Relaxed structures: Pmmn CuTe(001) on Fm-3m Au(111)

5 cells of CuTe(001) on 9 of Au(111), with [2-10] along [2-31]; the film is strained by +2.5% and +1.0% in the plane and −2.2% along its normal. The learned potential PET-MAD placed the film on the substrate, for up to three pairs of terminations. DFT then relaxed up to 6 Å on each side of the interface, with the rest of the substrate held and the rest of the film rigid, and the same atoms of each slab alone.

The interface (45 Au, 20 Cu and 20 Te atoms), relaxed in r2SCAN+rVV10:
85
Lattice="-1.4537 7.5535 0 -8.722 0 0 0 0 35.84" pbc="T T F"
Au -8.721 1.676 6.521
Au -5.813 1.676 6.521
Au -2.906 1.676 6.521
Au -7.267 4.194 6.521
Au -4.359 4.194 6.521
Au -1.452 4.194 6.521
Au -8.721 6.712 6.521
Au -5.813 6.712 6.521
Au -2.906 6.712 6.521
Au -7.268 2.514 8.948
Au -4.361 2.514 8.948
Au -1.453 2.514 8.948
Au -8.722 5.032 8.948
Au -5.814 5.032 8.948
Au -2.907 5.032 8.948
Au -7.268 7.55 8.948
Au -4.361 7.55 8.948
Au -1.453 7.55 8.948
Au -7.268 0.839 11.32
Au -4.361 0.839 11.32
Au -1.454 0.839 11.32
Au -8.722 3.357 11.32
Au -5.815 3.357 11.32
Au -2.907 3.357 11.32
Au -7.268 5.875 11.32
Au -4.361 5.875 11.32
Au -1.454 5.875 11.32
Au -1.45 4.218 13.65
Au -8.725 6.735 13.647
Au -8.712 1.694 13.686
Au -5.816 1.702 13.653
Au -2.891 1.702 13.654
Au -7.249 4.21 13.668
Au -4.358 4.223 13.672
Au -5.793 6.734 13.659
Au -2.902 6.734 13.69
Au -5.8 0.026 15.981
Au -4.36 2.536 15.998
Au -1.411 2.566 16.029
Au -2.912 5.05 16.044
Au -8.689 5.07 15.989
Au -8.713 0.01 16.057
Au -2.871 0.059 16.05
Au -7.246 2.544 16.054
Au -5.79 5.084 16.051
Te -3.292 0.862 18.831
Te -2.122 3.914 18.783
Te -9.68 6.961 18.844
Te -7.07 2.406 18.878
Te -5.909 5.403 18.872
Cu -4.004 4.646 20.447
Cu -1.4 0.136 20.452
Cu -5.166 1.642 20.46
Cu -8.967 3.175 20.454
Cu -7.801 6.175 20.462
Cu -7.656 0.884 21.025
Cu -2.695 2.424 20.977
Cu -6.487 3.911 21.037
Cu -1.557 5.398 20.982
Cu -5.314 6.944 21.012
Te -5.757 0.132 22.58
Te -0.832 1.648 22.572
Te -4.582 3.148 22.576
Te -8.392 4.674 22.58
Te -3.425 6.173 22.569
Te -3.282 0.885 25.79
Te -7.062 2.396 25.79
Te -2.119 3.906 25.79
Te -5.899 5.417 25.79
Te -9.678 6.928 25.79
Cu -1.383 0.14 27.409
Cu -5.162 1.651 27.409
Cu -8.942 3.162 27.409
Cu -3.999 4.672 27.409
Cu -7.779 6.183 27.409
Cu -7.64 0.888 27.925
Cu -2.697 2.398 27.925
Cu -6.477 3.909 27.925
Cu -1.534 5.42 27.925
Cu -5.314 6.931 27.925
Te -5.757 0.129 29.553
Te -0.814 1.639 29.553
Te -4.594 3.15 29.553
Te -8.373 4.661 29.553
Te -3.431 6.172 29.553

The strained slab of Pmmn CuTe(001) alone (20 Cu and 20 Te atoms), relaxed in r2SCAN+rVV10:
40
Lattice="-1.4537 7.5535 0 -8.722 0 0 0 0 24" pbc="T T F"
Te -3.277 0.903 6.605
Te -7.057 2.413 6.605
Te -2.114 3.924 6.605
Te -5.894 5.435 6.605
Te -9.673 6.946 6.605
Cu -1.387 0.147 8.219
Cu -5.167 1.658 8.219
Cu -8.946 3.169 8.219
Cu -4.004 4.679 8.219
Cu -7.784 6.19 8.219
Cu -7.638 0.903 8.74
Cu -2.696 2.413 8.74
Cu -6.475 3.924 8.74
Cu -1.533 5.435 8.74
Cu -5.312 6.946 8.74
Te -5.748 0.147 10.342
Te -0.806 1.658 10.342
Te -4.585 3.168 10.342
Te -8.365 4.679 10.342
Te -3.423 6.19 10.342
Te -3.277 0.897 13.504
Te -7.057 2.408 13.504
Te -2.115 3.918 13.504
Te -5.894 5.429 13.504
Te -9.674 6.94 13.504
Cu -1.378 0.152 15.123
Cu -5.158 1.663 15.123
Cu -8.937 3.173 15.123
Cu -3.995 4.684 15.123
Cu -7.774 6.195 15.123
Cu -7.635 0.9 15.639
Cu -2.693 2.41 15.639
Cu -6.473 3.921 15.639
Cu -1.53 5.432 15.639
Cu -5.31 6.942 15.639
Te -5.752 0.141 17.266
Te -0.81 1.651 17.266
Te -4.589 3.162 17.266
Te -8.369 4.673 17.266
Te -3.426 6.183 17.266
